Relaxed structures: amorphous Y51Hf38Ta11 oxide

A learned potential made each cell by melting and quenching, and DFT then relaxed it at 0 K.

A cell of the glass, with its volume free (Hf13O63Ta4Y18), relaxed in r2SCAN+rVV10:
98
Lattice="11.0806 0 0 0 11.0806 0 0 0 11.0806" pbc="T T T"
O 9.272 7.69 0.06
O 1.063 1.68 0.252
O 5.752 3.738 0.338
O 8.922 1.626 0.548
O 4.777 6.317 0.486
Y 2.407 6.71 0.461
O 3.505 0.337 0.598
O 10.076 10.186 0.553
O 1.135 8.331 0.98
O 4.816 8.871 1.034
O 0.621 4.799 1.103
Hf 10.663 0.893 1.335
O 7.523 10.36 1.313
Y 5.53 10.966 1.43
O 8.597 4.563 1.52
Y 7.491 2.784 1.611
Y 8.799 8.837 2.089
O 7.164 7.375 2.184
O 5.498 1.989 2.33
Hf 5.212 7.325 2.407
Y 2.67 0.991 2.541
O 2.362 3.122 2.515
Y 4.38 4.061 2.458
O 0.85 10.983 2.53
O 3.288 6.303 2.57
O 10.448 2.285 2.816
Hf 0.573 3.969 2.905
Y 7.988 5.56 3.292
O 5.707 5.526 3.392
O 4.677 10.978 3.487
O 9.505 10.237 3.675
O 9.496 7.22 3.788
O 7.352 3.342 3.862
O 10.022 4.398 4.241
O 4.685 8.22 4.187
O 7.496 0.695 4.255
Hf 5.64 1.594 4.495
O 4.507 3.234 4.455
O 1.438 5.072 4.482
O 2.337 0.367 4.633
Y 0.451 10.293 4.614
Y 2.857 6.754 4.737
Y 9.146 2.369 4.776
O 7.549 8.629 4.859
O 2.049 8.777 4.941
Hf 3.75 9.975 4.984
Ta 8.28 10.369 5.278
O 0.673 2.508 5.428
O 7.604 5.977 5.496
Ta 9.047 7.311 5.621
Y 5.934 4.404 5.689
Hf 0.152 4.341 5.92
O 4.439 0.662 6.036
O 9.614 0.463 6.142
O 9.86 9.102 6.088
O 6.436 2.348 6.285
O 4.504 6.094 6.264
O 10.531 6.314 6.319
Y 5.991 7.906 6.393
Y 2.361 1.656 6.504
O 9.493 3.425 6.748
O 4.245 9.1 6.727
O 7.005 10.393 6.751
O 3.431 3.647 6.889
O 1.179 10.729 6.93
O 2.245 6.729 7.292
O 7.977 7.672 7.292
Ta 3.416 5.204 7.809
Hf 10.471 10.336 7.796
Y 5.821 0.736 7.865
O 1.087 4.536 7.859
Y 2.387 8.985 7.896
Hf 0.254 6.421 8.236
O 0.231 8.404 8.292
O 5.326 4.991 8.406
Hf 9.131 2.617 8.527
O 9.992 0.907 8.84
O 2.257 2.009 8.85
O 9.455 6.185 8.856
O 3.719 10.561 8.943
O 7.399 1.85 9.027
O 6.038 7.911 9.114
O 9.07 9.416 9.123
Hf 8.086 7.593 9.26
O 0.907 10.282 9.613
O 10.176 3.68 9.814
O 3.143 4.962 9.772
O 3.088 8.051 9.795
Hf 2.33 0.482 10.08
Y 1.263 3.601 10.06
Hf 4.782 9.085 10.096
O 6.039 10.722 10.102
O 0.613 6.477 10.197
Ta 5.622 5.217 10.312
O 7.365 5.806 10.298
Y 8.222 11.069 10.374
Hf 11.042 8.696 10.6
Y 9.722 5.469 11.052

A cell of the glass, with its volume free (Hf14O65Ta4Y18), relaxed in r2SCAN+rVV10:
101
Lattice="10.9579 0 0 0 10.9579 0 0 0 10.9579" pbc="T T T"
Y 5.295 5.792 0.482
Y 9.963 5.664 0.63
Ta 0.835 2.319 0.767
O 5.904 9.602 0.818
O 3.42 8.416 0.85
O 3.15 5.751 1.087
O 10.048 1.922 1.313
Hf 7.846 8.815 1.252
O 9.88 9.882 1.345
Y 2.026 10.144 1.325
Hf 5.436 0.516 1.376
O 4.634 2.494 1.352
O 0.709 6.851 1.552
O 7.227 1.879 1.818
O 0.595 4.043 1.808
O 6.406 7.299 1.75
O 8.917 7.229 1.933
O 1.895 1.421 1.973
O 8.647 4.5 2.225
O 5.935 4.769 2.606
Hf 1.834 5.576 2.604
O 3.876 10.564 2.612
O 7.718 10.057 2.769
Y 4.859 8.558 2.905
Hf 7.647 6.085 2.97
Ta 6.384 2.936 3.136
O 0.942 9.418 3.249
Y 9.911 3.009 3.322
O 5.628 1.108 3.438
Hf 9.886 10.166 3.384
Y 3.317 1.71 3.612
O 3.171 7.114 3.591
O 2.75 4.169 3.732
O 9.323 0.99 3.853
O 6.067 6.872 4.256
O 0.856 6.191 4.407
O 1.123 2.177 4.528
O 7.692 2.923 4.481
O 4.987 3.156 4.544
Y 4.507 5.36 4.454
Hf 1.577 8.105 4.632
O 8.516 6.464 4.71
Y 7.25 0.233 4.779
O 5.874 9.429 4.844
O 8.758 9.251 4.858
O 10.178 4.259 5.139
O 0.032 10.694 5.395
Y 1.511 4.177 5.624
Hf 7.18 7.934 5.615
O 3.15 0.773 5.688
Hf 10.074 6.17 6.087
O 0.105 8.095 6.07
O 2.817 8.639 6.072
Ta 1.179 1.121 6.187
O 3.841 4.827 6.424
Y 8.892 2.846 6.468
O 8.672 0.683 6.681
O 5.938 0.836 6.657
Y 4.429 2.56 6.711
Hf 9.639 9.702 6.689
Y 4.654 9.831 6.723
O 10.901 2.405 7.022
O 8.694 7.414 7.002
O 5.671 7.733 7.001
O 0.823 5.598 7.124
O 2.291 2.623 7.203
O 7.612 9.594 7.187
O 9.296 4.78 7.611
O 1.155 10.92 7.741
O 6.619 5.45 8.038
Y 1.537 8.649 7.989
Y 4.476 6.124 8.107
Hf 7.201 0.472 8.306
O 7.574 2.698 8.367
O 10.33 9.112 8.464
O 3.361 9.89 8.568
Y 0.426 4.138 8.713
O 4.402 1.926 8.754
Y 7.348 7.901 8.764
O 5.951 9.914 8.921
Ta 7.939 4.633 9.036
O 2.972 7.37 9.136
Y 2.491 0.937 9.188
O 8.954 0.518 9.53
O 4.403 4.641 9.759
O 5.504 7.365 9.936
O 0.61 5.857 10.033
O 9.629 3.809 10.131
O 8.326 6.188 10.068
Hf 4.484 9.18 10.132
O 1.707 2.927 10.15
Hf 5.085 2.841 10.34
O 8.437 8.97 10.341
Hf 10.208 10.03 10.262
O 6.369 1.194 10.428
O 1.079 8.907 10.475
O 6.798 3.969 10.623
O 0.771 0.546 10.727
Y 8.346 2.148 10.91
Hf 1.955 7.073 10.883
O 3.786 0.11 10.952

A cell of the glass, with its volume free (Hf13O63Ta4Y18), relaxed in r2SCAN+rVV10:
98
Lattice="11.0508 0 0 0 11.0508 0 0 0 11.0508" pbc="T T T"
O 4.877 0.612 0.341
O 5.715 3.248 0.334
Y 3.392 2.564 0.732
Y 0.667 7.743 0.658
Y 10.775 4.068 0.785
Hf 9.835 0.371 0.939
O 2.251 0.677 0.888
O 8.501 9.691 0.983
Hf 7.027 4.834 1.104
O 2.785 6.456 1.313
O 2.308 9.139 1.341
O 0.029 9.883 1.413
Hf 6.403 1.549 1.506
O 1.902 3.755 2.081
Y 4.103 8.104 2.103
O 8.339 0.916 2.214
Ta 1.585 10.696 2.341
O 0.058 1.146 2.399
O 7.214 3.238 2.51
O 8.148 5.914 2.482
O 4.635 2.281 2.633
O 5.572 5.599 2.58
O 6.216 8.457 2.6
O 0.422 6.363 2.653
O 10.28 3.757 2.884
Hf 2.285 5.698 2.99
Y 7.779 9.891 3.116
O 6.05 0.26 3.202
O 3.372 10.064 3.334
Hf 0.9 2.637 3.493
O 2.337 1.251 3.616
Hf 6.721 6.907 3.722
Y 8.874 2.337 3.837
Y 9.768 5.891 3.858
O 2.875 7.376 3.878
Hf 4.269 0.718 4.03
Y 5.625 3.795 3.997
O 0.703 10.074 4.044
O 8.499 7.843 4.3
O 3.813 4.939 4.674
O 8.859 0.11 4.765
O 1.378 4.138 4.935
O 10.85 1.915 5.036
O 6.704 5.364 5.16
Y 2.37 9.066 5.161
O 5.82 7.891 5.333
O 4.334 2.403 5.4
O 9.438 4.331 5.37
O 7.365 2.534 5.515
Hf 10.762 10.912 5.602
Ta 2.998 3.67 5.929
O 3.943 10.801 5.886
O 6.809 10.197 6.193
O 10.374 9.099 6.422
Hf 7.819 0.813 6.481
Y 8.234 8.309 6.546
Hf 7.83 4.514 6.701
Y 4.9 6.261 6.653
O 3.516 8.074 6.7
O 1.422 10.624 6.687
Y 10.913 3.492 6.812
Hf 5.095 9.309 6.813
O 1.946 2.378 6.96
O 9.716 0.986 7.254
O 8.542 6.293 7.295
O 3.327 4.726 7.394
Hf 2.925 0.706 7.699
O 6.102 4.603 7.661
O 6.111 7.889 7.901
O 0.381 5.253 7.997
O 9.079 3.688 8.129
O 7.042 1.345 8.22
O 8.653 9.564 8.278
O 4.379 10.321 8.514
Y 0.122 9.632 8.569
O 4.31 1.834 8.871
O 4.323 6.432 8.957
O 1.769 0.12 9.149
Y 8.972 1.809 9.325
Y 2.067 5.878 9.26
Y 9.556 5.908 9.295
Y 4.898 4.139 9.4
Hf 5.796 0.505 9.596
O 1.684 8.316 9.734
Ta 5.726 7.485 9.816
O 6.523 9.613 9.896
O 10.107 8.092 10.022
O 9.835 10.793 10.042
O 7.717 7.362 10.06
Ta 8.439 9.185 10.137
O 2.906 4.08 10.275
Y 3.021 9.979 10.484
O 0.321 5.783 10.693
O 7.433 1.127 10.801
O 5.939 5.793 10.751
O 10.284 2.149 11.031
O 8.722 4.624 11.039
O 4.566 8.38 10.985

A cell of the glass, with its volume free (Hf14O65Ta4Y18), relaxed in r2SCAN+rVV10:
101
Lattice="11.1424 0 0 0 11.1424 0 0 0 11.1424" pbc="T T T"
O 10.626 3.583 0.014
Hf 9.932 1.616 0.083
O 9.764 10.73 0.137
Y 1.749 3.55 0.173
Y 6.312 3.563 0.216
O 8.244 4.549 0.215
O 6.017 9.336 0.482
O 3.772 7.173 0.882
Ta 9.869 5.174 1.046
Y 1.539 7.327 1.012
Y 7.458 7.786 1.142
Hf 4.168 9.244 1.24
Y 6.609 0.257 1.536
O 2.549 2.204 1.629
O 0.72 5.176 1.68
Y 1.203 0.274 1.799
O 9.457 6.899 1.815
O 10.623 1.619 1.945
O 5.728 2.383 1.923
O 2.161 9.332 2.139
O 4.404 11.088 2.128
O 9.324 4.397 2.75
O 7.511 9.474 2.765
Hf 4.052 2.048 2.917
Y 4.408 6.32 2.923
O 6.703 6.595 2.875
O 10.708 9.915 2.95
O 8.15 0.868 3.134
O 2.211 6.808 3.12
O 4.711 8.503 3.148
O 3.862 4.09 3.586
Y 9.631 2.447 3.665
O 2.212 0.756 3.806
Hf 1.184 5.186 3.814
Y 8.814 6.175 3.918
Hf 8.99 10.335 3.852
Y 0.716 8.474 4.07
Y 3.705 10.225 4.193
O 0.571 3.347 4.364
O 10.948 6.423 4.39
O 4.813 1.005 4.505
Y 6.417 8.079 4.629
O 8.658 8.267 4.842
O 10.501 0.865 4.932
O 4.779 6.406 5.198
Hf 1.256 1.647 5.352
O 7.462 5.47 5.447
O 2.267 5.468 5.53
O 2.28 9.038 5.459
Hf 4.093 4.421 5.637
O 8.901 3.051 5.707
O 5.189 9.521 5.718
O 8.152 10.664 5.794
O 10.812 9.414 5.893
O 5.711 3.265 6.024
O 2.817 2.852 6.071
Y 6.033 0.495 6.15
Ta 7.434 3.931 6.474
Y 3.742 7.809 6.687
Hf 8.968 8.99 6.794
O 1.528 0.361 6.904
Y 9.491 1.154 6.942
O 0.247 2.485 7.094
Y 1.429 4.331 7.212
Hf 1.175 9.521 7.268
O 7.484 1.751 7.448
O 7.438 7.898 7.41
O 3.863 4.666 7.79
O 1.799 7.577 7.814
O 3.247 9.803 7.874
O 4.981 1.119 7.978
O 10.888 5.362 8.021
O 7.763 4.654 8.124
O 10.365 8.299 8.185
O 8.854 10.455 8.381
O 4.8 7.571 8.54
Hf 0.982 1.38 8.766
Hf 4.084 2.884 8.827
O 6.045 10.148 8.794
O 0.307 10.556 8.875
O 9.986 1.952 9.13
O 1.899 3.278 9.096
Hf 0.406 6.88 9.142
Hf 6.595 8.181 9.178
Hf 6.814 1.023 9.263
O 2.967 1.118 9.31
O 6.062 2.938 9.347
Y 9.504 4.257 9.255
Ta 4.127 10.722 9.262
Ta 9.959 9.541 9.865
Y 4.124 6.149 9.996
O 1.89 6.064 10.318
O 8.394 8.49 10.263
O 10.205 6.043 10.468
O 5.325 0.66 10.597
O 6.249 6.688 10.597
O 0.233 8.425 10.62
O 3.287 9.723 10.632
O 4.082 3.972 10.653
O 0.806 1.298 10.842
O 7.803 1.593 11.034

A cell of the glass, with its volume free (Hf13O63Ta4Y18), relaxed in r2SCAN+rVV10:
98
Lattice="10.8626 0 0 0 10.8626 0 0 0 10.8626" pbc="T T T"
Hf 6.716 6.718 0.167
Hf 10.351 0.098 0.272
Y 6.354 10.462 0.31
Y 2.893 10.839 0.251
Y 4.37 3.509 0.417
O 6.399 4.667 0.599
Hf 9.946 6.327 0.724
O 0.302 1.9 1.178
O 0.203 4.709 1.222
O 3.14 5.043 1.329
O 8.769 10.662 1.546
O 6.349 8.278 1.629
O 0.988 10.146 1.562
O 8.526 2.878 1.745
O 8.107 6.282 1.774
O 10.195 8.032 1.766
O 4.556 10.224 1.788
O 2.817 7.458 1.995
O 3.082 1.379 2.1
O 6.508 0.782 2.221
Hf 10.478 3.345 2.51
O 5.061 3.123 2.603
Y 7.009 4.424 2.725
Hf 4.516 8.391 2.707
Y 8.367 8.592 2.745
Hf 1.087 8.444 2.81
Ta 4.822 1.252 2.875
Hf 8.279 1.196 3.132
O 5.198 6.294 3.212
Y 1.268 0.721 3.27
Y 2.551 5.331 3.365
O 0.685 6.518 3.416
O 1.368 3.266 3.532
O 2.749 9.448 3.661
O 10.157 1.673 3.8
O 9.36 4.543 3.794
O 7.299 2.646 4.146
O 0.028 9.534 4.2
O 7.989 10.327 4.171
O 4.883 0.681 4.647
O 5.341 8.799 4.557
O 8.983 7.562 4.653
Hf 10.193 5.965 4.894
O 3.151 6.614 5.276
Y 5.309 6.672 5.322
O 1.725 0.894 5.484
O 1.042 4.929 5.524
Y 0.545 2.806 5.622
Y 3.355 10.154 5.646
Hf 6.563 10.262 5.669
Hf 9.924 8.941 5.936
O 0.606 7.518 6.038
Y 7.704 3.342 6.168
O 5.99 4.812 6.421
O 8.999 5.208 6.48
O 7.135 1.067 6.588
O 9.601 2.311 6.61
O 7.915 9.152 6.596
Ta 1.899 6.229 6.824
O 5.127 10.063 7.074
O 3.348 4.813 7.257
O 10.248 10.487 7.298
O 3.561 1.671 7.517
O 5.225 7.125 7.456
O 2.38 9.574 7.526
Y 1.422 0.605 7.777
O 9.764 7.722 7.817
O 1.17 2.835 7.927
Hf 8.823 1.082 7.995
O 0.471 5.514 7.961
Ta 5.447 5.388 8.202
O 7.559 2.716 8.349
Hf 9.427 5.796 8.346
Ta 3 3.278 8.406
O 2.523 7.085 8.396
Y 5.597 1.238 8.452
Y 4.283 8.698 8.736
Y 8.116 8.804 8.803
O 4.929 3.609 8.95
O 7.171 5.519 8.859
O 7.467 0.017 9.142
Y 0.835 8.6 9.115
O 9.735 1.641 9.765
O 2.394 4.609 9.789
O 4.615 10.622 9.791
O 1.124 10.774 9.802
O 6.303 8.404 9.92
O 9.57 4.587 10.01
O 4.728 6.24 10.011
O 9.795 9.438 10.024
O 2.827 2.173 10.108
O 8.601 6.995 10.179
Y 0.55 3.328 10.264
Y 7.768 3.168 10.445
O 2.838 8.579 10.449
O 0.716 6.877 10.526
O 5.986 1.86 10.71
Hf 2.72 6.469 10.762

A cell of the glass, with its volume free (Hf14O65Ta4Y18), relaxed in r2SCAN+rVV10:
101
Lattice="11.0623 0 0 0 11.0623 0 0 0 11.0623" pbc="T T T"
O 8.061 9.259 0.203
O 8.039 1.231 0.289
O 2.515 1.261 0.302
O 5.142 8.855 0.258
O 10.557 9.799 0.453
O 5.418 1.456 0.912
Ta 9.356 8.069 0.937
O 10.609 5.401 0.965
O 7.898 6.675 0.971
O 8.861 3.586 1.243
Hf 7.07 2.7 1.384
Hf 4.633 5.014 1.401
O 1.408 3.862 1.519
Hf 1.368 6.166 1.466
O 0.193 7.797 1.58
O 2.723 7.946 1.625
Hf 1.364 9.519 1.568
Y 9.371 0.173 1.675
Hf 3.703 1.312 1.925
O 10.685 1.739 2.178
O 6.33 4.465 2.336
O 6.509 10.175 2.298
O 3.093 10.456 2.268
Hf 10.487 3.788 2.351
O 4.051 3.26 2.51
O 3.099 5.589 2.488
Y 4.778 8.938 2.57
O 8.875 8.231 2.837
O 0.166 10.054 3.077
Y 7.52 6.249 3.233
O 7.236 2.075 3.301
O 5.417 6.948 3.261
Hf 2.238 3.862 3.478
O 0.789 5.62 3.487
O 4.923 0.99 3.703
O 9.371 5.014 3.656
O 2.495 1.697 3.824
O 9.072 11.041 3.825
Y 0.368 0.979 4.225
O 0.375 3.249 4.154
Y 6.915 11.035 4.223
Y 5.546 3.141 4.3
Hf 9.654 9.182 4.486
O 4.741 9.728 4.788
O 3.534 4.313 4.936
Ta 10.536 5.85 4.987
O 0.114 7.778 5.017
O 2.037 10.446 5.005
Ta 3.701 0.271 5.076
O 6.508 4.984 5.243
Y 4.445 6.308 5.213
O 8.782 6.969 5.245
O 8.122 9.504 5.706
O 10.748 10.442 5.925
O 4.449 1.992 6.007
O 0.798 5.124 6.239
O 2.98 7.772 6.164
Hf 1.328 8.919 6.245
O 9.373 4.864 6.445
O 5.994 7.301 6.355
O 6.351 0.087 6.509
O 0.848 1.998 6.524
Hf 7.512 6.023 6.615
Y 2.836 3.303 6.862
O 3.696 10.92 6.999
Y 4.85 8.985 7.21
Hf 10.701 3.677 7.427
O 9.491 1.845 7.455
O 3.937 5.114 7.516
Ta 11 0.598 7.604
Hf 7.869 10.243 7.565
O 0.598 7.722 7.75
Hf 5.292 1.198 7.887
O 1.293 10.209 7.936
O 6.348 2.919 8.069
Y 2.155 6.258 8.113
O 1.371 4.123 8.484
O 6.83 8.871 8.451
O 9.705 10.366 8.461
O 3.583 2.237 8.672
O 7.183 5.897 8.666
O 3.728 7.879 8.752
O 7.112 0.513 8.909
O 9.757 3.89 9.146
O 0.681 1.386 9.162
Y 5.309 4.469 9.211
Y 8.124 2.345 9.283
O 4.779 10.822 9.308
Y 2.692 0.171 9.397
Y 0.012 8.921 9.444
O 9.663 7.33 10.214
Y 6.758 7.574 10.217
Y 1.953 3.177 10.441
O 2.066 6.322 10.544
O 6.949 3.802 10.628
O 2 9.384 10.57
Y 8.922 5.139 10.686
Hf 3.483 7.864 10.694
O 3.916 3.968 10.925
O 5.02 6.313 10.894
Y 6.337 10.762 10.996
